Relaxed structures: I4/mmm TiAl3(112) on I-42d CuBS2(101)

2 cells of TiAl3(112) on 2 of CuBS2(101), with [11-1] along [010]; the film is strained by −1.6% and −4.6% in the plane and +0.5% along its normal. The learned potential PET-MAD placed the film on the substrate, for up to three pairs of terminations. DFT then relaxed up to 6 Å on each side of the interface, with the rest of the substrate held and the rest of the film rigid, and the same atoms of each slab alone.

The interface (36 Al, 20 B, 20 Cu, 40 S and 12 Ti atoms), relaxed in r2SCAN+rVV10:
128
Lattice="4.9743 0 0 0 10.2938 0 0 0 48" pbc="T T F"
S 1.211 3.147 6.973
S 3.699 8.294 6.973
S 3.466 1.064 7.602
S 0.979 6.211 7.602
B 0.268 4.503 7.789
B 2.755 9.65 7.789
B 2.464 2.561 8.277
B 4.951 7.708 8.277
S 3.653 4.152 8.62
S 1.166 9.299 8.62
Cu 4.912 0.728 9.348
Cu 2.424 5.875 9.348
S 1.515 2.241 9.935
S 4.003 7.388 9.935
Cu 0.007 3.855 10.429
Cu 2.494 9.002 10.429
S 3.728 0.425 11.242
S 1.241 5.572 11.242
B 2.484 1.873 11.561
B 4.971 7.02 11.561
S 3.468 3.468 12.097
S 0.981 8.615 12.097
B 2.487 5.055 12.641
B 0 10.202 12.641
S 1.244 1.368 12.955
S 3.731 6.515 12.955
Cu 0 3.083 13.73
Cu 2.487 8.229 13.73
S 1.507 4.67 14.274
S 3.994 9.817 14.274
Cu 2.487 1.11 14.818
Cu 0 6.257 14.818
S 3.731 2.824 15.593
S 1.244 7.971 15.593
B 2.487 4.284 15.907
B 0 9.431 15.907
S 0.981 0.725 16.451
S 3.468 5.872 16.451
B 0 2.312 16.996
B 2.487 7.459 16.996
S 1.244 3.772 17.31
S 3.731 8.919 17.31
Cu 2.487 0.339 18.085
Cu 0 5.486 18.085
S 3.994 1.927 18.629
S 1.507 7.073 18.629
Cu 2.487 3.514 19.173
Cu 0 8.661 19.173
S 1.244 0.081 19.948
S 3.731 5.228 19.948
B 0 1.541 20.262
B 2.487 6.688 20.262
S 0.981 3.128 20.806
S 3.468 8.275 20.806
B 0 4.716 21.351
B 2.487 9.863 21.351
S 3.731 1.029 21.665
S 1.244 6.176 21.665
Cu 2.487 2.743 22.44
Cu 0 7.89 22.44
S 3.988 4.341 22.979
S 1.515 9.476 22.985
Cu 4.908 0.711 23.551
Cu 2.436 5.879 23.559
S 1.185 2.447 24.222
S 3.73 7.587 24.28
B 4.95 3.928 24.611
B 2.497 9.068 24.612
S 3.468 0.333 25.247
S 1.012 5.457 25.248
B 2.389 1.932 25.635
B 0.016 7.085 25.666
S 3.579 3.456 25.956
S 1.224 8.574 25.983
S 1.294 1.552 27.149
Cu 4.717 10.135 27.206
Cu 2.156 4.931 27.374
S 4.168 6.688 27.353
Cu 2.664 8.384 27.719
Cu 4.874 3.244 27.762
Al 3.556 10.051 29.422
Ti 1.009 1.133 29.465
Al 3.618 4.876 29.509
Ti 0.973 6.228 29.48
Al 1.032 8.838 29.473
Al 1.268 3.696 29.622
Al 3.546 2.289 29.673
Al 3.486 7.435 29.759
Al 4.631 1.042 31.843
Ti 4.61 8.757 31.817
Al 2.144 10.054 31.775
Al 2.125 2.341 31.899
Ti 4.633 3.617 31.894
Al 2.152 4.914 31.851
Al 4.651 6.183 31.884
Al 2.087 7.492 31.912
Ti 3.212 1.029 34.156
Al 0.724 2.312 34.156
Al 3.212 3.602 34.156
Al 0.725 4.891 34.157
Ti 3.212 6.176 34.156
Al 0.724 7.459 34.156
Al 3.212 8.748 34.156
Al 0.725 10.038 34.157
Al 1.794 1.028 36.448
Al 4.282 2.317 36.449
Ti 1.794 3.602 36.448
Al 4.281 4.886 36.448
Al 1.794 6.175 36.448
Al 4.282 7.464 36.449
Ti 1.794 8.749 36.448
Al 4.281 10.033 36.448
Al 2.869 2.313 38.746
Al 0.416 3.602 38.716
Al 2.87 4.889 38.744
Al 2.869 7.46 38.746
Al 0.416 8.749 38.716
Al 2.87 10.036 38.744
Ti 0.374 1.029 38.763
Ti 0.374 6.176 38.763
Ti 3.972 3.605 40.969
Ti 3.972 8.752 40.969
Al 3.816 1.032 41.09
Al 1.428 2.342 41.056
Al 1.428 4.867 41.054
Al 3.816 6.179 41.09
Al 1.428 7.489 41.056
Al 1.428 10.014 41.054

The slab of I-42d CuBS2(101) alone (20 B, 20 Cu and 40 S atoms), relaxed in r2SCAN+rVV10:
80
Lattice="4.9743 0 0 0 10.2938 0 0 0 33.6" pbc="T T F"
S 1.211 3.147 6.532
S 3.699 8.294 6.532
S 3.466 1.064 7.161
S 0.979 6.211 7.161
B 0.268 4.503 7.349
B 2.755 9.65 7.349
B 2.464 2.561 7.837
B 4.951 7.708 7.837
S 3.653 4.152 8.179
S 1.166 9.299 8.179
Cu 4.912 0.728 8.907
Cu 2.424 5.875 8.907
S 1.515 2.241 9.495
S 4.003 7.388 9.495
Cu 0.007 3.855 9.988
Cu 2.494 9.002 9.988
S 3.728 0.425 10.802
S 1.241 5.572 10.802
B 2.484 1.873 11.12
B 4.971 7.02 11.12
S 3.468 3.468 11.656
S 0.981 8.615 11.656
B 2.487 5.055 12.2
B 0 10.202 12.2
S 1.244 1.368 12.515
S 3.731 6.515 12.515
Cu 0 3.083 13.289
Cu 2.487 8.229 13.289
S 1.507 4.67 13.834
S 3.994 9.817 13.834
Cu 2.487 1.11 14.378
Cu 0 6.257 14.378
S 3.731 2.824 15.152
S 1.244 7.971 15.152
B 2.487 4.284 15.467
B 0 9.431 15.467
S 0.981 0.725 16.011
S 3.468 5.872 16.011
B 0 2.312 16.555
B 2.487 7.459 16.555
S 1.244 3.772 16.87
S 3.731 8.919 16.87
Cu 2.487 0.339 17.644
Cu 0 5.486 17.644
S 3.994 1.927 18.189
S 1.507 7.073 18.189
Cu 2.487 3.514 18.733
Cu 0 8.661 18.733
S 1.244 0.081 19.508
S 3.731 5.228 19.508
B 0 1.541 19.822
B 2.487 6.688 19.822
S 0.981 3.128 20.366
S 3.468 8.275 20.366
B 0 4.716 20.91
B 2.487 9.863 20.91
S 3.731 1.029 21.225
S 1.244 6.176 21.225
Cu 2.487 2.743 21.999
Cu 0 7.89 21.999
S 3.993 4.333 22.542
S 1.506 9.48 22.542
Cu 4.954 0.753 23.097
Cu 2.467 5.9 23.097
S 1.234 2.47 23.847
S 3.721 7.617 23.848
B 0.01 3.933 24.166
B 2.498 9.08 24.166
S 3.464 0.372 24.737
S 0.977 5.519 24.737
B 2.426 1.946 25.296
B 4.913 7.093 25.297
S 3.674 3.45 25.551
S 1.187 8.597 25.551
Cu 0.213 0.23 26.114
Cu 2.7 5.377 26.114
Cu 0.083 2.648 26.928
Cu 2.57 7.794 26.928
S 1.835 1.514 27.065
S 4.322 6.661 27.065

The strained slab of I4/mmm TiAl3(112) alone (36 Al and 12 Ti atoms), relaxed in r2SCAN+rVV10:
48
Lattice="4.9743 0 0 0 10.2938 0 0 0 25.6" pbc="T T F"
Al 1.103 3.6 6.888
Al 1.103 8.747 6.889
Al 3.521 2.283 7.024
Al 3.521 4.918 7.024
Al 3.521 7.429 7.024
Al 3.521 10.065 7.024
Ti 0.992 1.027 7.143
Ti 0.992 6.173 7.143
Al 2.105 2.319 9.339
Ti 4.604 3.6 9.312
Al 2.105 4.882 9.339
Al 2.105 7.466 9.339
Ti 4.604 8.747 9.312
Al 2.105 10.028 9.339
Al 4.569 1.027 9.38
Al 4.569 6.174 9.38
Ti 3.2 1.027 11.657
Al 0.712 2.311 11.657
Al 3.2 3.6 11.657
Al 0.714 4.889 11.658
Ti 3.2 6.174 11.657
Al 0.712 7.458 11.657
Al 3.2 8.747 11.657
Al 0.714 10.036 11.658
Al 1.783 1.027 13.949
Al 4.271 2.316 13.95
Ti 1.783 3.601 13.949
Al 4.269 4.884 13.949
Al 1.783 6.174 13.949
Al 4.271 7.463 13.95
Ti 1.783 8.748 13.949
Al 4.269 10.031 13.949
Al 2.857 2.311 16.247
Al 0.405 3.6 16.217
Al 2.859 4.888 16.245
Al 2.857 7.458 16.247
Al 0.405 8.747 16.217
Al 2.859 10.035 16.245
Ti 0.363 1.028 16.264
Ti 0.363 6.175 16.264
Ti 3.961 3.603 18.47
Ti 3.961 8.75 18.47
Al 3.805 1.03 18.591
Al 1.417 2.341 18.557
Al 1.417 4.866 18.555
Al 3.805 6.177 18.591
Al 1.417 7.488 18.557
Al 1.417 10.012 18.555

The interface (36 Al, 20 B, 20 Cu, 40 S and 12 Ti atoms), relaxed in r2SCAN+rVV10:
128
Lattice="4.9743 0 0 0 10.2938 0 0 0 48" pbc="T T F"
S 4.327 5.088 7.032
S 1.839 10.235 7.032
Cu 2.574 3.954 7.183
Cu 0.087 9.101 7.183
Cu 0.241 1.209 8.004
Cu 2.728 6.356 8.004
S 1.191 3.138 8.552
S 3.678 8.284 8.552
B 4.929 4.648 8.798
B 2.442 9.795 8.798
S 3.47 1.075 9.369
S 0.982 6.222 9.369
B 2.497 2.661 9.93
B 0.01 7.808 9.93
S 3.721 4.126 10.241
S 1.234 9.273 10.241
Cu 4.962 0.695 11.012
Cu 2.475 5.842 11.012
S 1.515 2.265 11.556
S 4.002 7.412 11.556
Cu 0 3.853 12.1
Cu 2.487 9 12.1
S 3.731 0.42 12.874
S 1.244 5.567 12.874
B 2.487 1.881 13.188
B 0 7.027 13.188
S 3.468 3.468 13.733
S 0.981 8.615 13.733
B 2.487 5.055 14.277
B 0 10.202 14.277
S 1.244 1.368 14.591
S 3.731 6.515 14.591
Cu 0 3.083 15.366
Cu 2.487 8.229 15.366
S 1.507 4.67 15.91
S 3.994 9.817 15.91
Cu 2.487 1.11 16.455
Cu 0 6.257 16.455
S 3.731 2.824 17.229
S 1.244 7.971 17.229
B 2.487 4.284 17.544
B 0 9.431 17.544
S 0.981 0.725 18.088
S 3.468 5.872 18.088
B 0 2.312 18.632
B 2.487 7.459 18.632
S 1.244 3.772 18.946
S 3.731 8.919 18.946
Cu 2.487 0.339 19.721
Cu 0 5.486 19.721
S 3.994 1.927 20.265
S 1.507 7.073 20.265
Cu 2.487 3.514 20.81
Cu 0 8.661 20.81
S 1.244 0.081 21.584
S 3.731 5.228 21.584
B 0 1.541 21.898
B 2.487 6.688 21.898
S 0.981 3.128 22.443
S 3.468 8.275 22.443
B 4.965 4.709 22.994
B 2.488 9.867 22.962
S 3.72 1.03 23.316
S 1.253 6.15 23.324
Cu 0.02 7.87 24.047
Cu 2.456 2.742 24.114
S 3.995 4.326 24.636
S 1.513 9.465 24.558
Cu 4.931 0.699 25.184
Cu 2.409 5.853 25.246
S 3.754 7.56 25.879
S 1.162 2.412 25.95
B 2.553 9.041 26.105
B 0.001 3.94 26.267
S 3.44 0.279 26.863
S 0.986 5.463 26.971
B 2.393 1.834 27.331
B 4.917 7.17 27.369
S 1.285 8.595 27.482
S 3.515 3.435 27.558
Ti 2.124 4.887 29.356
Al 4.493 6.258 29.421
Ti 2.123 10.097 29.359
Al 1.876 2.321 29.49
Al 2.029 7.458 29.534
Al 4.618 3.69 29.622
Al 4.513 8.811 29.64
Al 4.533 1.039 29.663
Al 1.005 1.098 31.847
Ti 3.48 2.393 31.764
Al 3.444 4.962 31.793
Al 0.969 6.234 31.769
Ti 3.47 7.53 31.813
Al 0.998 8.791 31.813
Al 3.436 10.103 31.835
Al 1.014 3.66 31.869
Al 2.407 1.095 34.109
Al 4.893 2.384 34.11
Al 2.405 3.673 34.11
Ti 4.893 4.958 34.109
Al 2.407 6.242 34.109
Al 4.893 7.531 34.11
Al 2.405 8.82 34.11
Ti 4.893 10.105 34.109
Al 3.823 1.1 36.403
Ti 1.336 2.385 36.402
Al 3.824 3.668 36.402
Al 1.336 4.958 36.402
Al 3.823 6.247 36.403
Ti 1.336 7.532 36.402
Al 3.824 8.815 36.402
Al 1.336 10.104 36.402
Al 0.262 1.095 38.699
Al 2.714 2.384 38.67
Al 0.261 3.672 38.698
Ti 2.756 4.959 38.717
Al 0.262 6.242 38.699
Al 2.714 7.531 38.67
Al 0.261 8.819 38.698
Ti 2.756 10.106 38.717
Ti 4.132 2.387 40.922
Ti 4.132 7.534 40.922
Al 1.702 1.125 41.01
Al 1.702 3.65 41.007
Al 4.288 4.961 41.044
Al 1.702 6.272 41.01
Al 1.702 8.796 41.007
Al 4.288 10.108 41.044

The slab of I-42d CuBS2(101) alone (20 B, 20 Cu and 40 S atoms), relaxed in r2SCAN+rVV10:
80
Lattice="4.9743 0 0 0 10.2938 0 0 0 33.6" pbc="T T F"
S 4.327 5.088 6.535
S 1.839 10.235 6.535
Cu 2.574 3.954 6.686
Cu 0.087 9.101 6.686
Cu 0.241 1.209 7.507
Cu 2.728 6.356 7.507
S 1.191 3.138 8.056
S 3.678 8.284 8.056
B 4.929 4.648 8.302
B 2.442 9.795 8.302
S 3.47 1.075 8.873
S 0.982 6.222 8.873
B 2.497 2.661 9.434
B 0.01 7.808 9.434
S 3.721 4.126 9.744
S 1.234 9.273 9.744
Cu 4.962 0.695 10.516
Cu 2.475 5.842 10.516
S 1.515 2.265 11.06
S 4.002 7.412 11.06
Cu 0 3.853 11.604
Cu 2.487 9 11.604
S 3.731 0.42 12.378
S 1.244 5.567 12.378
B 2.487 1.881 12.692
B 0 7.027 12.692
S 3.468 3.468 13.237
S 0.981 8.615 13.237
B 2.487 5.055 13.781
B 0 10.202 13.781
S 1.244 1.368 14.095
S 3.731 6.515 14.095
Cu 0 3.083 14.87
Cu 2.487 8.229 14.87
S 1.507 4.67 15.414
S 3.994 9.817 15.414
Cu 2.487 1.11 15.959
Cu 0 6.257 15.959
S 3.731 2.824 16.733
S 1.244 7.971 16.733
B 2.487 4.284 17.047
B 0 9.431 17.047
S 0.981 0.725 17.592
S 3.468 5.872 17.592
B 0 2.312 18.136
B 2.487 7.459 18.136
S 1.244 3.772 18.45
S 3.731 8.919 18.45
Cu 2.487 0.339 19.225
Cu 0 5.486 19.225
S 3.994 1.927 19.769
S 1.507 7.073 19.769
Cu 2.487 3.514 20.314
Cu 0 8.661 20.314
S 1.244 0.081 21.088
S 3.731 5.228 21.088
B 0 1.541 21.402
B 2.487 6.688 21.402
S 0.981 3.128 21.947
S 3.468 8.275 21.947
B 4.964 4.722 22.489
B 2.477 9.868 22.489
S 3.726 1.024 22.811
S 1.239 6.171 22.811
Cu 2.475 2.735 23.624
Cu 4.962 7.882 23.624
S 3.99 4.351 24.108
S 1.502 9.498 24.109
Cu 4.909 0.728 24.709
Cu 2.423 5.874 24.709
S 1.162 2.448 25.412
S 3.649 7.596 25.412
B 4.947 4.031 25.765
B 2.459 9.177 25.765
B 2.748 2.092 26.239
B 0.261 7.239 26.239
S 3.459 0.383 26.431
S 0.973 5.53 26.432
S 3.7 3.434 27.065
S 1.212 8.581 27.066
